Relaxed point defects in NaAgLa4O8 (Pmna)

Each is one defect in a periodic cell, named by the atoms that it adds and removes. Nearby atoms may have rearranged, and its site needn't be the most stable one. Unless it was free, the lattice is the bulk crystal's, which may come from another functional.

O in place of one Na atom (Ag8La32Na7O65, charge -2, atomic moments summing to 0.8 μB), relaxed in r2SCAN:
112
Lattice="0 11.7423 0 12.4444 0 0 0 5.8712 -11.7352" pbc="T T T"
La 4.268 5.88 -11.722
La 1.86 8.831 -11.696
La 4.422 11.747 -11.728
Ag 6.224 14.67 -11.731
La 10.593 14.938 -11.678
O 6.385 10.412 -10.553
O 6.062 16.268 -10.538
O 0.045 13.47 -10.405
O 9.117 7.328 -10.285
O 0.002 7.649 -10.339
O 3.23 10.235 -10.257
O 9.497 10.217 -10.297
O 3.181 13.166 -10.278
O 3.035 16.098 -10.275
O 3.068 7.288 -10.24
O 9.418 13.168 -10.238
O 9.102 16.108 -10.24
O 6.146 7.617 -10.149
O 6.254 13.487 -10.127
O 0.154 10.443 -9.953
O 12.382 16.18 -9.967
La 10.557 5.923 -9.037
La 1.801 5.863 -8.846
Na 6.426 5.873 -8.82
Ag 0.02 8.835 -8.769
La 4.328 8.752 -8.764
La 8.114 8.898 -8.846
Na 6.135 11.742 -8.796
La 10.643 11.731 -8.79
La 1.951 11.76 -8.816
Ag 0.049 14.62 -8.775
La 4.358 14.743 -8.843
La 8.143 14.605 -8.747
O 12.376 7.188 -7.648
O 0.091 13.008 -7.599
O 6.272 4.129 -7.47
O 6.211 9.992 -7.471
O 3.147 4.486 -7.36
O 9.41 4.456 -7.378
O 9.295 7.41 -7.391
O 3.055 7.374 -7.324
O 3.131 10.332 -7.315
O 9.34 10.358 -7.339
O 9.423 13.232 -7.298
O 3.216 13.27 -7.332
O 0.106 4.059 -7.17
O 6.181 7.206 -7.07
O 12.429 9.991 -7.134
O 6.31 13.068 -7.047
La 1.967 2.934 -5.863
La 10.635 2.939 -5.876
La 4.354 5.884 -5.885
La 8.16 5.85 -5.938
Na 12.439 5.864 -5.924
La 1.873 8.819 -5.854
Ag 6.222 8.805 -5.872
La 10.538 8.795 -5.886
Ag 6.265 14.678 -5.872
La 4.369 11.738 -5.839
La 8.173 11.754 -5.815
Na 12.4 11.755 -5.814
O 6.302 4.545 -4.696
O 6.222 10.405 -4.675
O 12.418 7.625 -4.605
O 0.098 13.558 -4.573
O 9.414 4.38 -4.457
O 3.205 4.345 -4.39
O 3.12 7.286 -4.4
O 9.329 7.252 -4.424
O 3.089 10.243 -4.391
O 9.33 10.198 -4.371
O 3.15 13.129 -4.362
O 9.415 13.155 -4.376
O 6.199 7.619 -4.271
O 6.263 13.484 -4.273
O 0.089 4.607 -4.141
O 12.421 10.425 -4.093
Ag 0.049 2.994 -2.965
La 8.144 3 -3.005
La 10.636 5.887 -2.967
Ag 0.024 8.778 -2.969
La 4.356 2.878 -2.883
La 1.943 5.851 -2.902
Na 6.155 5.868 -2.944
La 8.117 8.728 -2.919
La 4.334 8.847 -2.948
La 1.812 11.747 -2.874
Na 6.366 11.74 -2.926
La 10.568 11.691 -2.721
O 12.381 1.432 -1.775
O 0.131 7.169 -1.786
O 6.27 4.124 -1.613
O 6.175 9.995 -1.592
O 9.11 1.495 -1.52
O 9.422 4.44 -1.519
O 3.215 7.38 -1.46
O 9.482 7.395 -1.464
O 3.086 10.329 -1.474
O 9.136 10.282 -1.478
O 3.036 1.523 -1.444
O 3.186 4.453 -1.442
O 0.018 9.964 -1.399
O 0.058 4.142 -1.332
O 6.058 1.345 -1.202
O 6.367 7.2 -1.188
La 10.595 2.667 -0.078
Ag 6.223 2.942 -0.008
La 8.259 5.867 -0.012
Na 12.149 5.871 -0.002
La 1.859 8.793 -0.024
La 7.967 11.735 -0.019
O 10.845 11.742 -0.004

O in place of one Ag atom (Ag7La32Na8O65, charge +1, atomic moments summing to 1.7 μB), loosely relaxed in r2SCAN:
112
Lattice="0 11.7423 0 12.4444 0 0 0 5.8712 -11.7352" pbc="T T T"
Ag 6.213 14.694 -11.731
La 4.274 17.541 -11.712
La 8.16 17.544 -11.718
Na 12.426 17.606 -11.732
O 6.54 8.167 -11.64
O 6.19 10.536 -10.562
O 6.221 16.276 -10.52
O 6.214 7.515 -10.411
O 12.439 7.607 -10.39
O 12.428 13.46 -10.38
O 3.128 7.269 -10.251
O 3.083 10.223 -10.27
O 9.332 10.222 -10.279
O 3.106 13.145 -10.272
O 9.306 13.138 -10.284
O 3.084 16.088 -10.262
O 9.351 16.085 -10.271
O 9.321 7.26 -10.247
O 6.208 13.496 -10.137
O 12.439 10.397 -9.992
O 0.001 16.264 -9.999
La 1.863 5.873 -8.786
Na 6.252 5.852 -8.806
La 10.584 5.865 -8.789
Ag 0 8.806 -8.797
La 4.303 8.848 -8.803
La 8.157 8.838 -8.785
La 1.867 11.748 -8.805
Na 6.21 11.797 -8.763
La 10.569 11.753 -8.828
La 4.316 14.674 -8.788
La 8.113 14.673 -8.797
Ag 12.439 14.676 -8.799
O 0.003 7.215 -7.593
O 12.435 13.09 -7.594
O 6.239 10.015 -7.528
O 6.217 4.14 -7.416
O 3.111 4.47 -7.333
O 9.323 4.467 -7.341
O 3.119 7.398 -7.337
O 9.34 7.392 -7.331
O 3.13 10.331 -7.346
O 9.345 10.326 -7.347
O 3.101 13.257 -7.33
O 9.333 13.252 -7.347
O 12.439 4.137 -7.212
O 6.227 7.265 -7.163
O 0.015 10.001 -7.203
O 6.217 13.106 -7.011
La 1.879 2.944 -5.859
La 4.346 5.888 -5.882
La 8.103 5.886 -5.876
Na 12.44 5.869 -5.861
La 1.887 8.813 -5.864
Ag 6.225 8.841 -5.925
La 10.575 8.809 -5.861
La 8.112 11.748 -5.873
Na 12.432 11.742 -5.868
La 10.558 14.677 -5.873
Ag 6.219 2.953 -5.809
La 4.333 11.763 -5.85
O 6.227 10.43 -4.705
O 6.23 4.555 -4.623
O 0.009 7.595 -4.511
O 12.438 13.476 -4.524
O 3.114 4.383 -4.408
O 9.336 4.377 -4.415
O 3.122 7.292 -4.407
O 9.333 7.289 -4.407
O 3.108 10.245 -4.399
O 9.336 10.239 -4.408
O 3.103 13.175 -4.392
O 9.324 13.168 -4.405
O 6.223 7.647 -4.34
O 6.211 13.515 -4.19
O 0 4.519 -4.133
O 12.441 10.389 -4.137
La 1.865 5.885 -2.95
Na 6.201 5.988 -2.977
Ag 12.438 2.928 -2.931
La 4.305 2.974 -2.921
La 8.131 2.975 -2.938
La 10.573 5.874 -2.94
La 4.324 8.814 -2.937
La 8.115 8.809 -2.948
Ag 12.442 8.803 -2.928
La 1.867 11.747 -2.938
La 10.565 11.745 -2.943
Na 6.27 11.752 -2.92
O 12.437 1.336 -1.732
O 6.212 4.235 -1.714
O 12.433 7.224 -1.711
O 6.217 10.05 -1.572
O 3.132 1.483 -1.461
O 9.304 1.48 -1.472
O 9.351 4.447 -1.475
O 3.067 4.452 -1.471
O 3.098 7.379 -1.486
O 9.319 7.366 -1.488
O 3.084 10.309 -1.467
O 9.345 10.306 -1.474
O 12.431 4.113 -1.331
O 12.434 10.003 -1.341
O 6.203 7.256 -1.212
O 6.206 1.409 -1.007
La 1.875 2.919 -0.001
La 10.549 2.918 -0.007
Na 0.015 5.848 0
La 8.08 5.839 -0.032
La 4.328 5.853 -0.024
La 1.863 8.777 -0.006
La 10.56 8.765 -0.015

O in place of one Ag atom (Ag7La32Na8O65, charge -1), loosely relaxed in r2SCAN:
112
Lattice="0 11.7423 0 12.4444 0 0 0 5.8712 -11.7352" pbc="T T T"
La 4.361 5.928 -11.67
La 8.084 5.913 -11.691
La 8.027 11.663 -11.67
La 1.91 14.679 -11.719
Ag 6.217 14.721 -11.725
La 4.397 11.684 -11.647
O 6.231 16.331 -10.563
O 6.208 10.644 -10.517
O 12.433 7.61 -10.404
O 12.432 13.493 -10.411
O 3.063 7.287 -10.297
O 9.364 7.278 -10.31
O 3.059 10.223 -10.282
O 9.356 10.21 -10.295
O 9.306 13.139 -10.26
O 3.138 16.131 -10.257
O 9.321 16.123 -10.278
O 3.107 13.148 -10.239
O 6.206 13.6 -10.084
O 6.204 7.542 -9.995
O 12.433 10.396 -10.011
O 0.014 16.277 -9.996
La 4.435 8.794 -8.941
La 7.996 8.774 -8.942
La 1.882 5.884 -8.789
La 10.57 5.886 -8.812
Ag 12.441 8.806 -8.812
La 1.871 11.72 -8.789
La 10.547 11.719 -8.809
La 4.323 14.67 -8.781
La 8.112 14.684 -8.806
Ag 12.441 14.678 -8.808
Na 6.199 5.833 -8.727
Na 6.248 11.803 -8.737
O 0.004 7.214 -7.606
O 12.418 13.084 -7.608
O 6.224 9.962 -7.459
O 6.228 4.113 -7.441
O 9.355 4.453 -7.35
O 3.145 7.374 -7.364
O 9.313 7.367 -7.378
O 3.106 4.46 -7.327
O 3.116 10.341 -7.339
O 9.321 10.334 -7.349
O 3.092 13.249 -7.322
O 9.317 13.245 -7.345
O 0.009 4.126 -7.208
O 0.002 10.002 -7.217
O 6.202 13.089 -7.026
O 6.231 7.158 -6.949
La 1.88 2.938 -5.865
La 4.348 5.878 -5.868
La 8.113 5.864 -5.884
Na 12.42 5.87 -5.864
La 1.919 8.794 -5.907
La 10.523 8.793 -5.917
La 4.337 11.717 -5.875
La 8.099 11.71 -5.882
Na 12.443 11.736 -5.868
La 10.571 14.656 -5.899
Ag 6.224 2.937 -5.843
Ag 6.221 8.8 -5.831
O 6.246 4.545 -4.655
O 6.219 10.434 -4.686
O 0.001 7.638 -4.562
O 0.007 13.489 -4.542
O 9.376 4.345 -4.428
O 3.104 4.354 -4.406
O 3.115 7.276 -4.4
O 9.331 7.27 -4.413
O 3.108 10.216 -4.39
O 9.33 10.21 -4.403
O 3.096 13.134 -4.401
O 9.359 13.124 -4.423
O 6.227 13.488 -4.263
O 6.213 7.649 -4.195
O 0.02 4.534 -4.13
O -0.001 10.417 -4.115
La 4.291 2.91 -2.95
La 8.164 2.911 -2.986
Na 6.213 11.748 -2.957
Ag 0.002 2.934 -2.945
La 1.893 5.873 -2.917
Na 6.206 5.866 -2.911
La 10.557 5.87 -2.923
Ag -0.001 8.802 -2.946
La 4.329 8.8 -2.896
La 8.106 8.794 -2.913
La 1.883 11.72 -2.919
La 10.561 11.712 -2.927
O 12.438 7.194 -1.763
O 12.437 1.335 -1.749
O 6.236 3.989 -1.689
O 6.225 10.059 -1.589
O 3.11 1.497 -1.465
O 9.323 1.491 -1.484
O 9.314 4.443 -1.493
O 3.13 4.451 -1.476
O 3.097 7.391 -1.455
O 9.329 7.378 -1.474
O 9.32 10.334 -1.45
O 6.221 1.574 -1.401
O 12.44 4.133 -1.35
O 3.123 10.346 -1.431
O 12.441 9.981 -1.334
O 6.209 7.214 -1.173
O 6.157 2.87 -0.676
La 1.871 2.94 -0.019
La 10.561 2.934 -0.029
Na 0.018 5.875 -0.003
La 10.526 8.787 -0.006
Na 0.007 11.739 -0.004

O in place of one Ag atom (Ag7La32Na8O65, charge +2, atomic moments summing to 2.5 μB), loosely relaxed in r2SCAN:
112
Lattice="0 11.7423 0 12.4444 0 0 0 5.8712 -11.7352" pbc="T T T"
O 6.252 8.243 -11.7
La 1.896 8.79 -11.723
Ag 6.222 14.68 -11.725
La 4.244 17.473 -11.709
La 8.189 17.467 -11.73
Na 0.015 17.604 -11.732
O 6.238 10.619 -10.553
O 6.211 7.631 -10.474
O 6.216 16.252 -10.49
O 12.434 7.602 -10.391
O 12.439 13.439 -10.37
O 3.113 10.225 -10.26
O 9.358 10.228 -10.278
O 3.104 13.149 -10.269
O 9.345 13.149 -10.284
O 3.066 16.078 -10.264
O 9.358 16.075 -10.279
O 3.168 7.251 -10.227
O 9.255 7.253 -10.246
O 6.221 13.43 -10.17
O 0.018 10.394 -9.989
O 12.434 16.252 -10.015
La 1.845 5.868 -8.777
Na 6.26 5.859 -8.804
La 10.578 5.871 -8.792
Ag 12.442 8.803 -8.797
La 8.182 8.868 -8.751
La 1.862 11.752 -8.797
La 10.598 11.759 -8.814
La 4.318 14.68 -8.777
La 8.127 14.663 -8.785
Ag 12.443 14.676 -8.803
La 4.259 8.843 -8.727
Na 6.179 11.814 -8.717
O 12.421 7.214 -7.593
O 0.008 13.105 -7.581
O 6.232 10.032 -7.517
O 6.225 4.158 -7.389
O 9.325 4.466 -7.356
O 3.112 4.468 -7.345
O 3.074 7.395 -7.306
O 9.332 7.395 -7.326
O 3.11 10.33 -7.319
O 9.355 10.33 -7.34
O 3.118 13.256 -7.335
O 9.345 13.254 -7.348
O 0.001 4.158 -7.234
O 6.197 7.291 -7.192
O 0.004 10.001 -7.207
O 6.229 13.128 -7.003
Na 0.012 5.869 -5.864
La 4.333 5.891 -5.873
La 8.101 5.884 -5.883
Ag 6.223 8.847 -5.927
La 10.583 8.803 -5.855
Na 12.426 11.741 -5.87
La 8.122 11.756 -5.866
La 1.86 14.678 -5.881
La 10.585 14.684 -5.89
Ag 6.222 2.959 -5.795
La 1.855 8.824 -5.831
La 4.335 11.766 -5.842
O 6.238 10.42 -4.692
O 6.222 4.544 -4.587
O 12.437 7.572 -4.492
O 12.439 13.467 -4.521
O 3.091 4.383 -4.424
O 9.348 4.383 -4.438
O 3.108 7.297 -4.392
O 9.324 7.292 -4.407
O 6.216 7.64 -4.359
O 3.115 10.248 -4.387
O 9.346 10.243 -4.405
O 3.081 13.168 -4.405
O 9.36 13.166 -4.418
O 0.008 10.366 -4.159
O 6.213 13.511 -4.179
O 0 4.508 -4.14
La 4.267 2.968 -2.967
La 8.172 2.969 -2.983
La 10.59 5.88 -2.963
Na 6.24 6.007 -2.983
La 8.123 8.81 -2.961
Ag 12.441 2.923 -2.93
La 1.85 5.877 -2.945
La 4.323 8.802 -2.943
Ag 12.443 8.802 -2.926
La 1.854 11.735 -2.94
Na 6.236 11.745 -2.924
La 10.591 11.737 -2.948
O 6.224 4.188 -1.812
O 12.435 1.331 -1.73
O 12.44 7.234 -1.688
O 3.158 1.462 -1.454
O 9.272 1.459 -1.473
O 3.078 4.446 -1.467
O 9.365 4.442 -1.487
O 3.093 7.371 -1.48
O 9.348 7.372 -1.495
O 6.228 10.076 -1.533
O 3.071 10.289 -1.465
O 9.374 10.29 -1.48
O 0.003 10.018 -1.358
O 0.001 4.101 -1.329
O 6.22 7.255 -1.219
O 6.212 1.449 -0.984
La 10.545 2.903 -0.012
Na 12.434 5.829 0
La 4.3 5.889 -0.025
La 8.154 5.886 -0.036
La 1.839 8.762 -0.004
La 10.603 8.767 -0.015

O in place of one La atom (Ag8La31Na8O65, charge +1, atomic moments summing to 1.7 μB), loosely relaxed in r2SCAN:
112
Lattice="0 11.7423 0 12.4444 0 0 0 5.8712 -11.7352" pbc="T T T"
O 3.722 6.526 -11.718
La 10.502 8.885 -11.707
La 8.019 11.772 -11.715
La 1.943 14.729 -11.704
O 3.235 7.126 -10.594
O 6.673 16.121 -10.46
O 0.041 7.585 -10.395
O 6.076 10.382 -10.438
O 12.358 13.494 -10.408
O 9.37 7.318 -10.293
O 3.017 10.112 -10.257
O 9.247 10.277 -10.258
O 9.281 13.171 -10.259
O 9.275 16.138 -10.303
O 6.347 7.657 -10.171
O 3.077 13.054 -10.222
O 6.192 13.437 -10.169
O 12.429 10.348 -10.085
O 3.048 15.945 -10.049
O 12.405 16.265 -10.011
Na 5.755 5.846 -9.019
La 10.581 5.904 -8.85
Ag 0.024 8.787 -8.817
La 8.109 8.754 -8.779
La 4.47 8.921 -8.779
Na 6.471 11.757 -8.785
La 10.526 11.768 -8.801
Ag 12.43 14.666 -8.813
La 1.871 5.664 -8.698
La 1.845 11.69 -8.749
La 4.308 14.531 -8.735
La 8.083 14.693 -8.748
O 0.035 7.213 -7.601
O 12.418 13.072 -7.618
O 3.182 7.339 -7.521
O 6.245 4.232 -7.408
O 9.409 4.46 -7.359
O 6.21 10.082 -7.404
O 9.384 7.359 -7.35
O 3.18 10.304 -7.35
O 9.34 10.326 -7.322
O 9.327 13.245 -7.301
O 0.134 4.137 -7.227
O 3.158 4.396 -7.234
O 6.251 7.281 -7.167
O 0.059 10.015 -7.248
O 3.068 13.18 -7.227
O 6.224 13.15 -7.129
Ag 6.224 2.941 -5.867
La 4.4 5.877 -5.866
La 8.093 5.878 -5.947
Na 12.298 5.866 -5.881
La 1.93 8.776 -5.921
Ag 6.237 8.812 -5.865
La 10.591 8.811 -5.883
Na 12.385 11.738 -5.878
La 1.905 2.912 -5.791
La 10.573 2.947 -5.85
La 4.403 11.726 -5.828
La 8.115 11.754 -5.799
O 6.135 4.458 -4.563
O 0.044 7.605 -4.551
O 6.288 10.358 -4.58
O 3.1 7.266 -4.452
O 3.177 10.202 -4.467
O 0.036 13.459 -4.51
O 3.115 4.391 -4.386
O 9.272 4.38 -4.441
O 9.326 7.3 -4.448
O 6.221 7.535 -4.351
O 9.433 10.274 -4.412
O 9.398 13.166 -4.389
O 6.255 13.397 -4.339
O 12.365 4.499 -4.169
O 0.095 10.385 -4.159
O 3.228 13.154 -4.18
La 4.483 3.115 -3.014
La 1.815 5.88 -2.977
Ag 12.44 8.797 -2.954
La 8.093 8.924 -2.992
La 1.9 11.578 -2.957
Ag 0.029 2.938 -2.938
La 8.123 2.858 -2.923
Na 6.573 5.918 -2.937
La 10.484 5.877 -2.942
La 4.331 8.711 -2.889
La 10.645 11.739 -2.924
Na 5.655 11.766 -2.703
O 12.314 7.204 -1.782
O 0.274 1.391 -1.701
O 6.358 9.966 -1.61
O 3.004 10.141 -1.622
O 9.499 1.528 -1.479
O 3.016 4.336 -1.493
O 6.131 4.311 -1.511
O 9.249 4.477 -1.459
O 3.024 7.272 -1.457
O 9.2 7.388 -1.481
O 9.358 10.376 -1.49
O 6.517 1.605 -1.396
O 12.384 4.188 -1.372
O 12.408 10.006 -1.363
O 6.045 7.26 -1.22
O 3.366 1.353 -1.096
La 8.022 0.116 -0.103
La 10.51 8.786 -0.064
Ag 6.238 3.003 -0.006
La 1.655 3.103 -0.01
La 4.297 5.816 -0.009
Na 12.425 5.939 -0.016
Ag 6.282 8.797 -0.006
Na 12.38 11.747 -0.017

O in place of one La atom (Ag8La31Na8O65, charge +3), loosely relaxed in r2SCAN:
112
Lattice="0 11.7423 0 12.4444 0 0 0 5.8712 -11.7352" pbc="T T T"
Ag 6.24 8.85 -11.727
La 10.476 8.889 -11.699
La 8.007 11.782 -11.724
La 1.948 14.751 -11.655
O 3.197 7.121 -10.636
O 6.041 10.375 -10.456
O 0.014 7.583 -10.38
O 12.385 13.482 -10.385
O 6.585 16.109 -10.441
O 9.358 7.323 -10.271
O 3.004 10.119 -10.25
O 9.209 10.29 -10.255
O 9.273 13.194 -10.279
O 9.446 16.145 -10.309
O 3.083 13.068 -10.217
O 6.189 13.417 -10.192
O 6.336 7.661 -10.141
O 12.399 10.355 -10.079
O 3.116 15.96 -10.039
O 0.088 16.253 -10.026
Na 5.652 5.82 -9.054
La 10.62 5.899 -8.863
La 8.105 8.732 -8.761
Ag 0.023 8.8 -8.815
La 4.472 8.932 -8.788
Na 6.499 11.755 -8.785
La 10.514 11.788 -8.816
Ag 0.009 14.675 -8.809
La 8.108 14.785 -8.829
La 1.896 5.68 -8.701
La 1.831 11.696 -8.745
La 4.357 14.519 -8.717
O 0.076 7.237 -7.589
O 12.383 13.102 -7.592
O 3.216 7.327 -7.526
O 6.252 4.236 -7.38
O 9.414 4.467 -7.371
O 6.219 10.081 -7.395
O 9.404 7.352 -7.337
O 3.176 10.299 -7.341
O 9.341 10.327 -7.325
O 9.279 13.259 -7.333
O 0.133 4.159 -7.244
O 3.187 4.387 -7.241
O 6.261 7.281 -7.17
O 0.067 10.025 -7.247
O 3.055 13.168 -7.231
O 6.185 13.145 -7.115
La 8.083 5.864 -5.967
Ag 6.215 2.933 -5.854
La 4.421 5.865 -5.86
Na 12.275 5.867 -5.882
La 1.941 8.755 -5.927
Ag 6.237 8.807 -5.868
La 10.599 8.811 -5.889
Na 12.402 11.739 -5.87
La 10.55 14.674 -5.874
La 1.891 2.915 -5.803
La 4.399 11.727 -5.824
La 8.096 11.76 -5.815
O 6.145 4.442 -4.551
O 6.281 10.349 -4.577
O 0.041 7.608 -4.547
O 0.021 13.455 -4.501
O 3.102 4.393 -4.39
O 9.254 4.369 -4.441
O 3.122 7.266 -4.444
O 9.315 7.306 -4.446
O 6.232 7.526 -4.355
O 3.181 10.203 -4.436
O 9.441 10.282 -4.423
O 9.371 13.17 -4.392
O 6.23 13.385 -4.328
O 12.352 4.486 -4.179
O 3.204 13.161 -4.194
O 0.119 10.392 -4.141
La 4.451 3.12 -3.005
La 1.803 5.89 -2.987
Ag 0.004 8.8 -2.951
La 8.107 8.928 -3.005
La 8.116 2.839 -2.915
Ag 0.018 2.941 -2.939
Na 6.596 5.893 -2.93
La 10.477 5.859 -2.928
La 4.374 8.684 -2.903
La 1.91 11.611 -2.944
La 10.636 11.759 -2.933
Na 5.661 11.76 -2.695
O 12.293 7.208 -1.783
O 0.26 1.402 -1.696
O 6.363 9.955 -1.599
O 3.088 10.175 -1.572
O 9.501 1.521 -1.477
O 6.125 4.267 -1.506
O 3.008 4.368 -1.5
O 9.22 4.467 -1.466
O 2.998 7.311 -1.465
O 9.186 7.376 -1.493
O 9.367 10.354 -1.505
O 12.375 4.196 -1.382
O 0.009 10.003 -1.363
O 6.524 1.565 -1.348
O 3.344 1.398 -1.155
O 6.018 7.25 -1.238
La 10.54 8.78 -0.064
La 8.037 0.033 -0.029
O 3.681 0.644 -0.046
La 1.659 3.101 -0.019
La 4.296 5.829 -0.011
Na 0.025 5.938 -0.015
Ag 6.246 8.793 -0.002
Na 12.337 11.745 -0.017

O in place of one La atom (Ag8La31Na8O65, charge -1), loosely relaxed in r2SCAN:
112
Lattice="0 11.7423 0 12.4444 0 0 0 5.8712 -11.7352" pbc="T T T"
La 1.902 8.775 -11.681
Ag 6.257 8.824 -11.725
Na 0.095 11.743 -11.729
La 8.05 11.745 -11.668
Ag 6.266 14.617 -11.73
La 10.571 14.638 -11.725
La 8.063 5.857 -11.628
La 10.545 8.846 -11.634
La 1.934 14.748 -11.622
Na 4.781 5.943 -10.922
O 6.071 10.403 -10.509
O 0.027 7.609 -10.382
O 0.093 13.51 -10.413
O 6.44 16.101 -10.417
O 3.033 10.278 -10.302
O 3.146 13.176 -10.278
O 9.378 7.272 -10.191
O 3.097 7.437 -10.202
O 9.232 10.231 -10.192
O 9.344 13.145 -10.234
O 3.153 16.068 -10.206
O 9.457 16.081 -10.22
O 6.317 7.638 -10.13
O 6.265 13.402 -10.15
O 12.378 10.396 -9.992
O 0.095 16.277 -9.992
La 1.964 5.915 -8.851
La 10.637 5.846 -8.775
Ag 0.01 8.809 -8.785
La 4.387 8.825 -8.832
Na 6.325 11.734 -8.769
La 10.514 11.713 -8.754
La 1.9 11.778 -8.793
Ag 0.031 14.678 -8.796
La 4.431 14.742 -8.811
La 8.095 14.752 -8.804
La 8.072 8.685 -8.715
O 0.07 7.22 -7.586
O 0.023 13.073 -7.614
O 6.235 10.072 -7.365
O 6.261 4.16 -7.342
O 9.367 4.441 -7.308
O 3.136 4.473 -7.338
O 9.391 7.324 -7.284
O 3.17 7.408 -7.324
O 3.137 10.351 -7.345
O 9.346 13.232 -7.263
O 3.168 13.262 -7.35
O 12.417 4.107 -7.187
O -0.001 9.996 -7.19
O 9.34 10.3 -7.249
O 6.297 7.298 -7.053
O 6.28 13.087 -7.033
La 8.07 5.835 -5.93
Na 0.07 5.86 -5.868
La 4.405 5.884 -5.938
La 1.919 8.812 -5.894
La 4.408 11.74 -5.897
Na 12.178 11.747 -5.885
La 1.912 14.675 -5.934
Ag 6.232 2.906 -5.806
La 10.533 2.951 -5.814
Ag 6.234 8.844 -5.806
La 10.565 8.766 -5.824
La 8.101 11.736 -5.777
O 6.081 4.472 -4.577
O 0.05 7.593 -4.525
O 6.21 10.411 -4.55
O 0.097 13.453 -4.511
O 9.23 4.323 -4.37
O 3.061 4.402 -4.44
O 3.141 7.288 -4.41
O 9.302 7.252 -4.387
O 3.142 10.236 -4.399
O 3.163 13.204 -4.429
O 9.392 10.229 -4.344
O 9.394 13.12 -4.322
O 6.202 7.597 -4.25
O 0.027 10.379 -4.16
O 6.228 13.416 -4.219
O 12.364 4.532 -4.111
La 1.782 11.802 -3.18
La 4.418 3.103 -3.068
La 1.857 5.911 -2.975
La 4.425 8.735 -2.975
Ag 0.031 2.936 -2.918
La 10.491 5.824 -2.906
Na 6.565 5.858 -2.942
Ag 0.017 8.786 -2.934
La 8.113 8.855 -2.9
La 8.111 2.791 -2.807
La 10.59 11.7 -2.834
Na 5.676 11.762 -2.67
O 12.376 7.182 -1.759
O 0.19 1.345 -1.733
O 6.181 4.15 -1.596
O 6.3 9.904 -1.612
O 3.214 10.604 -1.556
O 3.306 1.278 -1.546
O 3.08 4.4 -1.518
O 3.057 7.479 -1.492
O 9.501 1.477 -1.386
O 9.272 4.429 -1.403
O 9.271 7.351 -1.429
O 9.366 10.303 -1.408
O 12.408 4.113 -1.313
O 0.026 9.99 -1.346
O 6.551 1.423 -1.215
O 6.139 7.166 -1.225
O 3.057 11.819 -0.723
La 4.332 5.869 -0.024
Na 0.03 11.743 -0.008

O in place of one La atom (Ag8La31Na8O65, charge -3), relaxed in r2SCAN:
112
Lattice="0 11.7423 0 12.4444 0 0 0 5.8712 -11.7352" pbc="T T T"
Ag 6.274 8.819 -11.722
La 10.594 8.812 -11.658
Na 0.163 11.734 -11.725
La 8.043 11.72 -11.665
Ag 6.237 14.639 -11.723
La 10.499 14.648 -11.724
La 7.985 5.883 -11.588
La 1.889 14.754 -11.619
Na 4.345 5.835 -11.438
O 6.146 10.392 -10.496
O 0.034 7.608 -10.394
O 0.006 13.489 -10.399
O 6.376 16.115 -10.412
O 3.111 10.232 -10.291
O 3.128 13.147 -10.272
O 9.386 7.274 -10.195
O 3.129 7.37 -10.197
O 9.289 10.225 -10.206
O 9.307 13.132 -10.213
O 6.261 13.399 -10.161
O 9.4 16.091 -10.208
O 6.373 7.632 -10.135
O 3.131 15.995 -10.109
O 0.047 16.257 -9.983
O 12.406 10.426 -9.948
La 1.972 5.889 -8.868
La 10.637 5.854 -8.79
La 4.406 8.744 -8.848
Ag 0.042 8.802 -8.786
La 1.949 11.729 -8.796
Na 6.251 11.738 -8.767
La 10.561 11.733 -8.773
Ag 0.019 14.66 -8.786
La 8.095 14.741 -8.78
La 4.453 14.758 -8.818
La 8.106 8.72 -8.736
O 0.044 7.193 -7.61
O 0.071 13.052 -7.604
O 6.303 4.18 -7.364
O 6.299 10.069 -7.376
O 3.213 13.246 -7.371
O 3.165 4.478 -7.312
O 9.39 4.455 -7.297
O 9.392 7.348 -7.294
O 3.142 7.397 -7.307
O 3.198 10.337 -7.336
O 9.394 10.313 -7.263
O 9.402 13.256 -7.262
O 0.016 4.1 -7.18
O 0.058 9.972 -7.163
O 6.272 7.3 -7.051
O 6.347 13.105 -7.038
La 8.078 5.849 -5.93
Na 0.157 5.865 -5.872
La 4.398 5.898 -5.913
La 4.454 11.757 -5.894
La 1.954 14.658 -5.933
Ag 6.274 2.941 -5.818
La 10.576 2.967 -5.793
Ag 6.261 8.849 -5.808
La 10.594 8.763 -5.839
La 1.97 8.859 -5.849
La 8.162 11.745 -5.783
Na 12.31 11.74 -5.841
O 6.149 4.544 -4.637
O 0.105 7.63 -4.558
O 6.313 10.431 -4.569
O 3.234 13.215 -4.504
O 0.129 13.503 -4.525
O 9.249 4.336 -4.374
O 3.035 4.432 -4.444
O 3.159 7.317 -4.388
O 9.322 7.262 -4.387
O 3.231 10.272 -4.369
O 9.432 10.212 -4.343
O 9.436 13.123 -4.319
O 6.203 7.627 -4.234
O 6.291 13.447 -4.238
O 12.343 4.559 -4.108
O 0.087 10.414 -4.091
La 4.396 3.1 -3.002
La 1.852 5.928 -2.956
La 1.964 11.901 -2.986
Ag 0.014 2.953 -2.923
La 10.493 5.829 -2.894
Na 6.516 5.872 -2.933
La 4.38 8.753 -2.896
Ag 12.417 8.786 -2.935
La 8.085 8.869 -2.911
La 8.122 2.798 -2.81
La 10.611 11.67 -2.783
Na 5.782 11.773 -2.758
O 12.34 7.159 -1.774
O 0.094 1.358 -1.734
O 3.22 1.726 -1.685
O 6.226 4.185 -1.563
O 6.244 9.936 -1.602
O 3.09 4.561 -1.496
O 3.031 7.461 -1.469
O 9.465 1.478 -1.368
O 9.302 4.429 -1.403
O 9.231 7.349 -1.435
O 9.242 10.323 -1.398
O 3.232 10.449 -1.394
O 12.413 4.119 -1.312
O 12.184 9.93 -1.337
O 6.521 1.437 -1.248
O 6.126 7.194 -1.23
O 2.159 11.174 -0.686
La 2.011 2.82 -0.062
La 4.334 5.886 -0.009
Na 0.121 11.706 -0.024
